Relaxed crystal structures

ZrFe2Cu (I4/mmm), relaxed in r2SCAN:
{"group": "I4/mmm", "cell": {"a": 3.482, "c": 19.514}, "sites": [["Zr", "4e", 0, 0, 0.1411], ["Fe", "4c", 0, 0.5, 0], ["Fe", "4e", 0, 0, 0.4138], ["Cu", "4e", 0, 0, 0.281]]}

ZrFe2Cu (R3m), relaxed in r2SCAN:
{"group": "R3m", "cell": {"a": 4.878, "c": 24.682}, "sites": [["Cu", "3a", 0, 0, 0.0625], ["Zr", "3a", 0, 0, 0.9431], ["Zr", "3a", 0, 0, 0.4344], ["Zr", "3a", 0, 0, 0.56], ["Cu", "3a", 0, 0, 0.2498], ["Cu", "3a", 0, 0, 0.7492], ["Fe", "9b", 0.5005, 0.4995, 0.0003], ["Fe", "9b", 0.5002, 0.4998, 0.4989]]}

ZrFe2Cu (R3m), relaxed in r2SCAN:
{"group": "R3m", "cell": {"a": 4.943, "c": 24.309}, "sites": [["Fe", "3a", 0, 0, 0.06], ["Zr", "3a", 0, 0, 0.9432], ["Zr", "3a", 0, 0, 0.4339], ["Zr", "3a", 0, 0, 0.564], ["Fe", "3a", 0, 0, 0.2524], ["Fe", "3a", 0, 0, 0.75], ["Fe", "9b", 0.5003, 0.4997, 0.0023], ["Cu", "9b", 0.5009, 0.4991, 0.4999]]}

ZrFe2Cu (R-3m), relaxed in r2SCAN:
{"group": "R-3m", "cell": {"a": 4.907, "c": 24.543}, "sites": [["Zr", "3a", 0, 0, 0], ["Zr", "6c", 0, 0, 0.1403], ["Cu", "3b", 0, 0, 0.5], ["Cu", "6c", 0, 0, 0.3336], ["Fe", "18h", 0.5016, 0.4984, 0.0831]]}

ZrFe2Cu (R3m), relaxed in r2SCAN:
{"group": "R3m", "cell": {"a": 4.937, "c": 120.696}, "sites": [["Cu", "9b", 0.4988, 0.5012, 0], ["Cu", "3a", 0, 0, 0.0125], ["Cu", "3a", 0, 0, 0.3493], ["Zr", "3a", 0, 0, 0.6868], ["Cu", "9b", 0.4986, 0.5014, 0.6987], ["Cu", "3a", 0, 0, 0.7109], ["Cu", "3a", 0, 0, 0.048], ["Zr", "3a", 0, 0, 0.3855], ["Cu", "9b", 0.4975, 0.5025, 0.3973], ["Cu", "3a", 0, 0, 0.4101], ["Cu", "3a", 0, 0, 0.747], ["Zr", "3a", 0, 0, 0.0837], ["Fe", "9b", 0.4988, 0.5012, 0.0971], ["Zr", "3a", 0, 0, 0.1095], ["Fe", "3a", 0, 0, 0.4475], ["Zr", "3a", 0, 0, 0.7851], ["Fe", "9b", 0.4998, 0.5002, 0.7979], ["Zr", "3a", 0, 0, 0.8107], ["Fe", "3a", 0, 0, 0.1484], ["Zr", "3a", 0, 0, 0.4861], ["Fe", "9b", 0.5, 0.5, 0.4989], ["Zr", "3a", 0, 0, 0.5117], ["Fe", "3a", 0, 0, 0.8494], ["Zr", "3a", 0, 0, 0.1871], ["Fe", "9b", 0.5, 0.5, 0.1998], ["Zr", "3a", 0, 0, 0.2126], ["Fe", "3a", 0, 0, 0.5503], ["Zr", "3a", 0, 0, 0.888], ["Fe", "9b", 0.5003, 0.4997, 0.9008], ["Zr", "3a", 0, 0, 0.9136], ["Fe", "3a", 0, 0, 0.2511], ["Zr", "3a", 0, 0, 0.5898], ["Fe", "9b", 0.4999, 0.5001, 0.6015], ["Fe", "3a", 0, 0, 0.6141], ["Fe", "3a", 0, 0, 0.9511], ["Zr", "3a", 0, 0, 0.2885], ["Fe", "9b", 0.4998, 0.5002, 0.3009], ["Fe", "3a", 0, 0, 0.3122], ["Fe", "3a", 0, 0, 0.6502], ["Zr", "3a", 0, 0, 0.988]]}

ZrFe2Cu (P-4m2), relaxed in r2SCAN:
{"group": "P-4m2", "cell": {"a": 4.941, "c": 34.783}, "sites": [["Cu", "1a", 0, 0, 0], ["Zr", "2g", 0, 0.5, 0.0481], ["Cu", "2f", 0.5, 0.5, 0.0958], ["Zr", "2g", 0, 0.5, 0.8564], ["Fe", "2e", 0, 0, 0.1946], ["Zr", "2g", 0, 0.5, 0.2401], ["Zr", "2f", 0.5, 0.5, 0.2935], ["Zr", "2g", 0, 0.5, 0.6551], ["Zr", "2e", 0, 0, 0.3967], ["Zr", "2g", 0, 0.5, 0.4483], ["Zr", "1c", 0.5, 0.5, 0.5], ["Cu", "4k", 0.2507, 0.5, 0.9755], ["Cu", "4j", 0.2481, 0, 0.071], ["Cu", "4j", 0.2497, 0, 0.8796], ["Fe", "4k", 0.2521, 0.5, 0.1689], ["Fe", "4k", 0.2463, 0.5, 0.7822], ["Fe", "4j", 0.2474, 0, 0.2677], ["Fe", "4j", 0.2502, 0, 0.6806], ["Fe", "4k", 0.25, 0.5, 0.371], ["Fe", "4k", 0.25, 0.5, 0.5774], ["Fe", "4j", 0.2501, 0, 0.4742]]}

ZrFe2Cu (Cmcm), relaxed in r2SCAN:
{"group": "Cmcm", "cell": {"a": 5.183, "b": 10.782, "c": 4.17}, "sites": [["Zr", "4c", 0, 0.3055, 0.25], ["Cu", "4c", 0, 0.8642, 0.25], ["Fe", "8g", 0.257, 0.0618, 0.25]]}

ZrFe3 (R3m), relaxed in r2SCAN:
{"group": "R3m", "cell": {"a": 4.943, "c": 24.245}, "sites": [["Fe", "3a", 0, 0, 0.06], ["Zr", "3a", 0, 0, 0.939], ["Zr", "3a", 0, 0, 0.4306], ["Zr", "3a", 0, 0, 0.5587], ["Fe", "3a", 0, 0, 0.2465], ["Fe", "3a", 0, 0, 0.7463], ["Fe", "9b", 0.5002, 0.4998, -0.0022], ["Fe", "9b", 0.5008, 0.4992, 0.4953]]}

ZrFe2Cu (R3m), relaxed in r2SCAN:
{"group": "R3m", "cell": {"a": 4.948, "c": 72.177}, "sites": [["Zr", "3a", 0, 0, 0], ["Zr", "3a", 0, 0, 0.043], ["Zr", "3a", 0, 0, 0.148], ["Zr", "3a", 0, 0, 0.2758], ["Zr", "3a", 0, 0, 0.3187], ["Zr", "3a", 0, 0, 0.5517], ["Zr", "3a", 0, 0, 0.5948], ["Zr", "3a", 0, 0, 0.7614], ["Zr", "3a", 0, 0, 0.8326], ["Fe", "3a", 0, 0, 0.2125], ["Fe", "3a", 0, 0, 0.3812], ["Fe", "3a", 0, 0, 0.4911], ["Fe", "3a", 0, 0, 0.6593], ["Fe", "3a", 0, 0, 0.8728], ["Fe", "3a", 0, 0, 0.9354], ["Fe", "9b", 0.1654, 0.8346, 0.185], ["Fe", "9b", 0.1657, 0.8343, 0.9068], ["Fe", "9b", 0.1673, 0.8327, 0.3545], ["Fe", "9b", 0.1667, 0.8333, 0.6307], ["Cu", "3a", 0, 0, 0.1077], ["Cu", "3a", 0, 0, 0.4362], ["Cu", "3a", 0, 0, 0.7212], ["Cu", "9b", 0.1648, 0.8352, 0.0757], ["Cu", "9b", 0.1695, 0.8305, 0.4625]]}
